Relaxed structures: P63/mmc GaS(0001) on Fd-3m Ge(111)

4 cells of GaS(0001) on 3 of Ge(111), with [2-1-10] along [1-21]; the film is strained by −3.2% and −3.2% in the plane and +2.0% along its normal. The learned potential PET-MAD placed the film on the substrate, for up to three pairs of terminations. DFT then relaxed up to 6 Å on each side of the interface, with the rest of the substrate held and the rest of the film rigid, and the same atoms of each slab alone.

The interface (24 Ga, 42 Ge, 3 H and 24 S atoms), relaxed in r2SCAN+rVV10:
93
Lattice="0 6.9296 0 -6.0012 -3.4648 0 0 0 60.48" pbc="T T F"
H -5.991 1.156 7.458
H -1.99 1.156 7.458
H -3.99 4.621 7.458
Ge -5.992 1.157 9
Ge -1.992 1.157 9
Ge -3.992 4.622 9
Ge -5.993 -1.153 9.779
Ge -3.993 2.312 9.779
Ge -1.992 5.776 9.779
Ge -5.994 -1.154 12.224
Ge -3.993 2.311 12.224
Ge -1.993 5.775 12.224
Ge -3.994 0.001 13.046
Ge -5.994 3.465 13.046
Ge -1.993 3.465 13.046
Ge -4.001 0 15.495
Ge 0 0 15.495
Ge -2 3.465 15.495
Ge -4.001 -2.31 16.312
Ge -2 1.155 16.312
Ge 0 4.62 16.312
Ge -4.001 -2.31 18.762
Ge -2 1.155 18.762
Ge 0 4.62 18.762
Ge -2 -1.155 19.579
Ge -4.001 2.31 19.579
Ge 0 2.31 19.579
Ge -2 -1.155 22.029
Ge -4.001 2.31 22.029
Ge 0 2.31 22.029
Ge -4.001 0 22.846
Ge 0 0 22.846
Ge -2 3.465 22.846
Ge -4.004 -0.003 25.301
Ge -0.003 0.001 25.3
Ge -2 3.465 25.3
Ge -5.999 1.154 26.113
Ge -2.004 1.16 26.111
Ge -4.005 4.614 26.11
Ge -3.956 -2.229 28.589
Ge -1.978 1.069 28.589
Ge -0.111 4.637 28.592
Ge -4.015 2.314 29.03
Ge -0.016 2.312 29.304
Ge -2.015 -1.152 29.659
S -4.046 -1.15 32.325
S -1.002 0.593 32.323
S -4.021 2.308 32.276
S -1.014 4.015 32.324
Ga -3.013 0.572 33.435
Ga -3.022 4.048 33.435
Ga -0.027 5.767 33.435
Ga -0.021 2.307 33.493
Ga -3.023 0.575 35.877
Ga -0.022 2.305 35.902
Ga -3.024 4.036 35.877
Ga -0.02 5.77 35.877
S -4.023 -1.16 37.011
S -1.022 0.573 37.011
S -4.023 2.305 37.011
S -1.022 4.038 37.011
S -3.038 0.57 40.206
S -0.038 2.303 40.206
S -3.038 4.035 40.206
S -0.038 5.768 40.206
Ga -4.038 -1.161 41.331
Ga -1.037 0.571 41.331
Ga -4.038 2.303 41.331
Ga -1.037 4.036 41.331
Ga -4.033 -1.159 43.759
Ga -1.032 0.574 43.759
Ga -4.033 2.306 43.759
Ga -1.032 4.038 43.759
S -3.032 0.574 44.881
S -0.032 2.306 44.881
S -3.032 4.039 44.881
S -0.032 5.771 44.881
S -4.007 -1.153 48.114
S -1.006 0.58 48.114
S -4.007 2.312 48.114
S -1.006 4.044 48.114
Ga -3.005 0.579 49.237
Ga -0.005 2.311 49.237
Ga -3.005 4.044 49.237
Ga -0.005 5.776 49.237
Ga -3.012 0.579 51.674
Ga -0.011 2.311 51.674
Ga -3.012 4.044 51.674
Ga -0.011 5.776 51.674
S -4.012 -1.153 52.804
S -1.012 0.58 52.804
S -4.012 2.312 52.804
S -1.012 4.045 52.804

The strained slab of P63/mmc GaS(0001) alone (24 Ga and 24 S atoms), relaxed in r2SCAN+rVV10:
48
Lattice="0 6.9296 0 -6.0012 -3.4648 0 0 0 33.6" pbc="T T F"
S -4.013 -1.164 6.557
S -1.013 0.569 6.556
S -4.013 2.3 6.558
S -1.013 4.034 6.557
Ga -3.012 0.568 7.686
Ga -0.011 2.301 7.686
Ga -3.013 4.033 7.686
Ga -0.013 5.766 7.686
Ga -3.004 0.569 10.125
Ga -0.003 2.302 10.125
Ga -3.005 4.034 10.125
Ga -0.004 5.766 10.125
S -4.005 -1.163 11.251
S -1.005 0.57 11.251
S -4.005 2.302 11.251
S -1.005 4.035 11.251
S -3.021 0.567 14.445
S -0.02 2.3 14.445
S -3.021 4.032 14.445
S -0.02 5.764 14.445
Ga -4.02 -1.165 15.571
Ga -1.02 0.568 15.571
Ga -4.02 2.3 15.571
Ga -1.02 4.033 15.571
Ga -4.015 -1.162 17.998
Ga -1.014 0.571 17.998
Ga -4.015 2.303 17.998
Ga -1.014 4.035 17.998
S -3.015 0.571 19.12
S -0.014 2.303 19.12
S -3.015 4.036 19.12
S -0.014 5.768 19.12
S -3.989 -1.156 22.353
S -0.989 0.577 22.353
S -3.989 2.309 22.353
S -0.989 4.041 22.353
Ga -5.989 -1.156 23.476
Ga -2.988 0.576 23.476
Ga -5.989 2.308 23.476
Ga -2.988 4.041 23.476
Ga -5.995 -1.156 25.913
Ga -2.994 0.576 25.913
Ga -5.995 2.308 25.913
Ga -2.994 4.041 25.913
S -3.994 -1.156 27.044
S -0.994 0.577 27.044
S -3.994 2.309 27.044
S -0.994 4.042 27.044
